Relaxed surfaces of BiSb3Te6 (R-3m)

Miller indices refer to the conventional cell with roughly a = 8.8 Å, c = 33.1 Å. A slab's termination, or an adsorbate's site, needn't be the most stable one. Unless it was free, the lattice is the bulk crystal's, which may come from another functional.

A (0001) slab with N added as an adsorbate (2 Bi, 1 N, 6 Sb and 12 Te atoms, net moment 0.5 μB), relaxed in RPBE with the first 12 atoms held:
21
Lattice="8.6282 0 0 -4.3141 7.4723 0 0 0 21.9664" pbc="T T F"
Te 0 2.415 5.92
Te -2.223 6.265 5.92
Te 2.223 6.265 5.92
Te 4.314 2.491 5.967
Bi 0 4.982 7.642
Sb 2.149 1.24 7.684
Sb 6.48 1.24 7.684
Sb 4.314 4.991 7.684
Te 0 0 9.733
Te 4.314 0 9.733
Te -2.157 3.736 9.733
Te 2.157 3.736 9.733
Sb -2.185 6.305 11.707
Sb 2.196 6.308 11.697
Bi 4.315 2.553 11.766
Sb 0.003 2.509 12.139
Te 4.317 5.092 13.487
Te 2.186 1.129 13.572
Te 6.439 1.127 13.568
Te 0.002 5.615 13.84
N 0.009 3.645 13.852

A (0001) slab with N added as an adsorbate (2 Bi, 1 N, 6 Sb and 12 Te atoms, net moment 0.5 μB), relaxed in RPBE with the first 12 atoms held:
21
Lattice="8.6282 0 0 -4.3141 7.4723 0 0 0 21.9664" pbc="T T F"
Te 0 2.415 5.92
Te -2.223 6.265 5.92
Te 2.223 6.265 5.92
Te 4.314 2.491 5.967
Bi 0 4.982 7.642
Sb 2.149 1.24 7.684
Sb 6.48 1.24 7.684
Sb 4.314 4.991 7.684
Te 0 0 9.733
Te 4.314 0 9.733
Te -2.157 3.736 9.733
Te 2.157 3.736 9.733
Sb 0.001 2.545 11.735
Sb -2.147 6.313 11.716
Sb 2.162 6.308 11.736
Bi 4.318 2.514 12.035
Te 0.002 5.027 13.441
Te 2.035 1.166 13.534
Te 6.591 1.169 13.541
N 4.335 3.632 13.928
Te 4.316 5.595 13.88

A (0001) slab with N added as an adsorbate (2 Bi, 1 N, 6 Sb and 12 Te atoms, net moment 0.5 μB), relaxed in RPBE with the first 12 atoms held:
21
Lattice="8.6282 0 0 -4.3141 7.4723 0 0 0 21.9664" pbc="T T F"
Te 0 2.415 5.92
Te -2.223 6.265 5.92
Te 2.223 6.265 5.92
Te 4.314 2.491 5.967
Bi 0 4.982 7.642
Sb 2.149 1.24 7.684
Sb 6.48 1.24 7.684
Sb 4.314 4.991 7.684
Te 0 0 9.733
Te 4.314 0 9.733
Te -2.157 3.736 9.733
Te 2.157 3.736 9.733
N -1.08 4.36 11.338
Sb 2.365 6.348 11.641
Bi 4.294 2.479 11.938
Sb 0.132 2.886 12.313
Sb -1.751 6.146 12.312
Te 6.608 1.261 13.54
Te 4.394 5.092 13.54
Te 2.439 1.41 14.016
Te 0.318 5.168 14.086

A (0001) slab with N added as an adsorbate (2 Bi, 1 N, 6 Sb and 12 Te atoms), relaxed in RPBE with the first 12 atoms held:
21
Lattice="8.6282 0 0 -4.3141 7.4723 0 0 0 21.9664" pbc="T T F"
Te 0 2.415 5.92
Te -2.223 6.265 5.92
Te 2.223 6.265 5.92
Te 4.314 2.491 5.967
Bi 0 4.982 7.642
Sb 2.149 1.24 7.684
Sb 6.48 1.24 7.684
Sb 4.314 4.991 7.684
Te 0 0 9.733
Te 4.314 0 9.733
Te -2.157 3.736 9.733
Te 2.157 3.736 9.733
Bi 4.394 2.496 11.707
Sb -2.11 6.203 11.737
Sb 2.222 6.208 11.722
Sb 0.033 2.478 12.179
Te 4.344 5.039 13.488
Te -0.012 5.098 13.511
Te 6.4 1.164 13.585
Te 2.64 0.841 13.918
N 1.03 1.983 13.908

A (0001) slab with N added as an adsorbate (2 Bi, 1 N, 6 Sb and 12 Te atoms), relaxed in RPBE with the first 12 atoms held:
21
Lattice="8.6282 0 0 -4.3141 7.4723 0 0 0 21.9664" pbc="T T F"
Te 0 2.415 5.92
Te -2.223 6.265 5.92
Te 2.223 6.265 5.92
Te 4.314 2.491 5.967
Bi 0 4.982 7.642
Sb 2.149 1.24 7.684
Sb 6.48 1.24 7.684
Sb 4.314 4.991 7.684
Te 0 0 9.733
Te 4.314 0 9.733
Te -2.157 3.736 9.733
Te 2.157 3.736 9.733
Sb 2.387 6.308 11.588
Sb 0.086 2.467 11.732
Bi 4.404 2.458 11.861
Sb -2.079 6.17 11.936
Te 2.131 1.203 13.54
Te 4.297 5.076 13.49
Te 6.666 1.568 13.78
Te -0.285 4.62 13.872
N -1.471 3.306 14.819

A (0001) slab (2 Bi, 6 Sb and 12 Te atoms), relaxed in RPBE with the first 12 atoms held:
20
Lattice="8.6282 0 0 -4.3141 7.4723 0 0 0 21.9664" pbc="T T F"
Te 0 2.415 5.92
Te -2.223 6.265 5.92
Te 2.223 6.265 5.92
Te 4.314 2.491 5.967
Bi 0 4.982 7.642
Sb 2.149 1.24 7.684
Sb 6.48 1.24 7.684
Sb 4.314 4.991 7.684
Te 0 0 9.733
Te 4.314 0 9.733
Te -2.157 3.736 9.733
Te 2.157 3.736 9.733
Sb 0.001 2.484 11.79
Bi 4.315 2.495 11.811
Sb -2.168 6.234 11.779
Sb 2.17 6.234 11.779
Te 2.098 1.211 13.526
Te 6.533 1.211 13.526
Te 0.001 4.983 13.479
Te 4.315 5.052 13.526
